Relaxed surfaces of KRb2AlO3 (C2/m)

Miller indices refer to the conventional cell with roughly a = 7.2 Å, b = 11.3 Å, c = 6.7 Å, beta = 103.5°. A slab's termination, or an adsorbate's site, needn't be the most stable one. Unless it was free, the lattice is the bulk crystal's, which may come from another functional.

A (11-1) slab (6 Al, 6 K, 18 O and 12 Rb atoms), relaxed in r2SCAN:
42
Lattice="6.7192 0 0 3.1601 7.9876 0 0 0 28.6585" pbc="T T F"
Rb 5.947 7.591 7.903
Rb 6.21 1.106 8.069
K 8.29 4.505 8.177
O 4.396 3.366 8.276
O 3.627 6.313 8.68
O 1.81 2.105 9.218
Al 4.539 4.903 9.237
Al 3.479 2.531 9.6
O 6.177 5.379 9.691
O 4.347 1.123 10.202
O 3.664 4.049 10.622
K 6.389 2.823 10.82
Rb 8.492 6.56 10.85
Rb 4.992 7.872 10.896
Rb 2.217 3.799 12.898
Rb 5.38 5.166 12.877
K 4.304 0.938 13.029
O 3.57 7.662 13.166
O 6.409 2.584 13.556
O 7.711 6.384 13.946
Al 0.544 1.185 14.195
Al 9.336 6.803 14.464
O 2.169 1.604 14.712
O 3.47 5.403 15.103
O 6.309 0.326 15.493
K 5.575 7.05 15.629
Rb 4.499 2.821 15.781
Rb 7.662 4.189 15.761
Rb 4.887 0.115 17.763
Rb 1.387 1.428 17.808
K 3.49 5.164 17.839
O 6.216 3.938 18.037
O 5.532 6.864 18.456
O 3.702 2.609 18.968
Al 6.401 5.456 19.058
Al 5.34 3.084 19.421
O 8.069 5.883 19.441
O 6.252 1.675 19.979
O 5.484 4.622 20.382
K 1.589 3.482 20.482
Rb 3.669 6.882 20.59
Rb 3.932 0.396 20.755

A (021) slab (6 Al, 6 K, 18 O and 12 Rb atoms), relaxed in r2SCAN with the first 18 atoms held:
42
Lattice="7.3324 0 0 2.1255 8.4824 0 0 0 28.6681" pbc="T T F"
O 1.705 0.187 12.231
O 4.086 4.558 12.226
K 5.792 6.673 12.161
K 2.125 6.554 12.296
Rb 1.709 3.134 12.905
O 6.624 4.019 13.69
Al 4.801 4.104 13.766
Rb 6.562 0.931 13.853
O 7.497 6.86 14.269
O 4.086 2.629 14.399
Rb 2.896 0.076 14.815
Al 6.782 5.385 14.902
O 4.96 5.47 14.978
Rb 2.542 6.355 15.763
O 0.42 0.82 16.437
K 2.125 2.935 16.373
O 7.497 4.931 16.442
K 5.792 2.816 16.507
K 7.531 1.366 7.809
O 5.367 0.278 8.426
Rb 5.399 7.266 8.427
O 2.8 7.796 9.479
Rb 2.507 4.73 9.635
Al 8.299 7.867 9.682
O 1.33 2.164 10.075
O 7.595 6.304 10.087
Rb 6.481 3.783 10.736
Al 0.841 0.62 10.779
O 6.404 0.486 11.111
Rb 3.956 1.597 11.171
Rb 7.628 7.892 17.497
O 3.053 0.521 17.557
Al 1.284 0.386 17.889
Rb 5.103 5.706 17.932
O 3.989 3.185 18.581
O 2.921 7.325 18.593
Al 3.285 1.622 18.986
Rb 1.744 4.759 19.034
O 1.451 1.693 19.189
O 4.091 0.728 20.242
Rb 6.184 2.223 20.241
K 4.053 8.123 20.859

A (110) slab (4 Al, 4 K, 12 O and 8 Rb atoms), relaxed in r2SCAN:
28
Lattice="6.5283 0 0 0.8653 6.6633 0 0 0 26.8893" pbc="T T F"
Rb 3.203 1.308 7.75
O 5.989 6.305 8.198
K 0.55 4.053 8.95
Al 5.811 0.607 9.471
O 5.224 2.274 9.484
Rb 4.02 4.883 9.455
O 1.064 0.353 9.867
O 6.24 6.471 11.072
O 1.857 4.378 11.294
Al 1.45 6.084 11.393
Rb 3.143 1.84 11.489
K 6.385 2.401 12.03
Rb 4.563 5.341 12.812
O 1.178 0.151 12.878
O 4.485 2.702 14.011
Rb 1.965 4.176 14.077
K 5.807 0.452 14.859
Rb 2.52 1.014 15.4
Al 5.079 3.433 15.496
O 4.671 5.139 15.596
O 6.817 3.046 15.817
O 4.599 2.501 17.023
O 0.439 0.579 17.405
Al 6.381 2.246 17.418
Rb 2.508 4.634 17.435
K 5.978 5.464 17.939
O 0.539 3.212 18.691
Rb 2.46 1.545 19.14
